Relaxed surfaces of ZrGe (Pnma)

Miller indices refer to the conventional cell with roughly a = 7.1 Å, b = 3.9 Å, c = 5.4 Å. A slab's termination, or an adsorbate's site, needn't be the most stable one. Unless it was free, the lattice is the bulk crystal's, which may come from another functional.

A (101) slab (8 Ge and 8 Zr atoms), relaxed in RPBE:
16
Lattice="3.9676 0 0 0 8.9999 0 0 0 23.2917" pbc="T T F"
Zr 0.992 6.396 7.837
Ge 2.976 4.597 8.04
Ge 0.992 8.924 8.732
Zr 0.992 2.84 8.842
Ge 2.976 1.206 9.924
Zr 2.976 7.17 10.223
Ge 0.992 5.216 10.412
Zr 2.976 3.566 11.456
Zr 0.992 0.683 11.836
Ge 2.976 8.033 12.88
Zr 0.992 6.079 13.069
Ge 0.992 3.043 13.368
Zr 2.976 1.409 14.45
Ge 2.976 4.325 14.56
Ge 0.992 8.652 15.252
Zr 2.976 6.853 15.454

A (101) slab with H added as an adsorbate (16 Ge, 1 H and 16 Zr atoms), relaxed in RPBE with the first 16 atoms held:
33
Lattice="7.9352 0 0 0 8.9999 0 0 0 23.2917" pbc="T T F"
Zr 0.992 6.396 6.587
Zr 4.959 6.396 6.587
Ge 2.976 4.597 6.79
Ge 6.943 4.597 6.79
Ge 0.992 8.924 7.482
Ge 4.959 8.924 7.482
Zr 0.992 2.84 7.592
Zr 4.959 2.84 7.592
Ge 2.976 1.206 8.674
Ge 6.943 1.206 8.674
Zr 2.976 7.17 8.973
Zr 6.943 7.17 8.973
Ge 0.992 5.216 9.162
Ge 4.959 5.216 9.162
Zr 2.976 3.566 10.206
Zr 6.943 3.566 10.206
Zr 0.992 0.684 10.582
Zr 4.959 0.692 10.603
Ge 2.985 8.027 11.642
Ge 6.934 8.027 11.642
Zr 0.992 6.064 11.787
Zr 4.96 6.085 11.826
Ge 0.992 3.039 12.125
Ge 4.959 3.089 12.106
Zr 3.067 1.435 13.205
Zr 6.852 1.436 13.205
Ge 2.966 4.335 13.328
Ge 6.953 4.335 13.328
Ge 0.992 8.727 13.555
Ge 4.96 8.52 14.099
Zr 2.733 6.847 14.3
Zr 7.186 6.847 14.3
H 0.992 6.535 15.419

A (101) slab with H added as an adsorbate (16 Ge, 1 H and 16 Zr atoms), relaxed in RPBE with the first 16 atoms held:
33
Lattice="7.9352 0 0 0 8.9999 0 0 0 23.2917" pbc="T T F"
Zr 0.992 6.396 6.587
Zr 4.959 6.396 6.587
Ge 2.976 4.597 6.79
Ge 6.943 4.597 6.79
Ge 0.992 8.924 7.482
Ge 4.959 8.924 7.482
Zr 0.992 2.84 7.592
Zr 4.959 2.84 7.592
Ge 2.976 1.206 8.674
Ge 6.943 1.206 8.674
Zr 2.976 7.17 8.973
Zr 6.943 7.17 8.973
Ge 0.992 5.216 9.162
Ge 4.959 5.216 9.162
Zr 2.976 3.566 10.206
Zr 6.943 3.566 10.206
Zr 0.992 0.714 10.564
Zr 4.959 0.679 10.614
Ge 2.917 8.031 11.64
Ge 7.002 8.032 11.64
Zr 0.992 5.987 11.765
Zr 4.96 6.053 11.796
Ge 0.992 3.039 12.144
Ge 4.96 3.018 12.177
Zr 2.881 1.375 13.301
Zr 7.038 1.375 13.301
Ge 3.032 4.358 13.327
Ge 6.887 4.358 13.328
H 0.992 6.287 13.737
Ge 4.96 8.577 13.662
Zr 2.775 7.035 14.197
Zr 7.144 7.036 14.197
Ge 0.992 0.016 14.841

A (101) slab with H added as an adsorbate (16 Ge, 1 H and 16 Zr atoms), relaxed in RPBE with the first 16 atoms held:
33
Lattice="7.9352 0 0 0 8.9999 0 0 0 23.2917" pbc="T T F"
Zr 0.992 6.396 6.587
Zr 4.959 6.396 6.587
Ge 2.976 4.597 6.79
Ge 6.943 4.597 6.79
Ge 0.992 8.924 7.482
Ge 4.959 8.924 7.482
Zr 0.992 2.84 7.592
Zr 4.959 2.84 7.592
Ge 2.976 1.206 8.674
Ge 6.943 1.206 8.674
Zr 2.976 7.17 8.973
Zr 6.943 7.17 8.973
Ge 0.992 5.216 9.162
Ge 4.959 5.216 9.162
Zr 2.976 3.566 10.206
Zr 6.943 3.566 10.206
Zr 0.996 0.684 10.608
Zr 4.955 0.684 10.608
Ge 2.976 8.027 11.646
Ge 6.943 8.013 11.609
Zr 0.992 6.074 11.811
Zr 4.959 6.074 11.811
Ge 0.992 3.074 12.114
Ge 4.959 3.074 12.114
Zr 6.943 1.431 13.166
Zr 2.976 1.466 13.201
Ge 6.943 4.324 13.326
Ge 2.976 4.365 13.317
Ge 1.01 8.636 13.844
Ge 4.941 8.636 13.844
Zr 6.943 6.857 14.185
Zr 2.976 6.842 14.42
H 2.976 6.442 16.302

A (101) slab (16 Ge and 16 Zr atoms), relaxed in RPBE with the first 16 atoms held:
32
Lattice="7.9352 0 0 0 8.9999 0 0 0 23.2917" pbc="T T F"
Zr 0.992 6.396 6.587
Zr 4.959 6.396 6.587
Ge 2.976 4.597 6.79
Ge 6.943 4.597 6.79
Ge 0.992 8.924 7.482
Ge 4.959 8.924 7.482
Zr 0.992 2.84 7.592
Zr 4.959 2.84 7.592
Ge 2.976 1.206 8.674
Ge 6.943 1.206 8.674
Zr 2.976 7.17 8.973
Zr 6.943 7.17 8.973
Ge 0.992 5.216 9.162
Ge 4.959 5.216 9.162
Zr 2.976 3.566 10.206
Zr 6.943 3.566 10.206
Zr 0.992 0.682 10.584
Zr 4.959 0.68 10.582
Ge 2.976 8.035 11.629
Ge 6.943 8.035 11.629
Zr 0.992 6.08 11.817
Zr 4.96 6.083 11.815
Ge 0.992 3.04 12.119
Ge 4.959 3.04 12.117
Zr 2.978 1.406 13.203
Zr 6.941 1.406 13.203
Ge 2.974 4.326 13.307
Ge 6.945 4.326 13.306
Ge 4.96 8.649 14.011
Ge 0.992 8.653 14.005
Zr 2.974 6.853 14.205
Zr 6.945 6.853 14.205
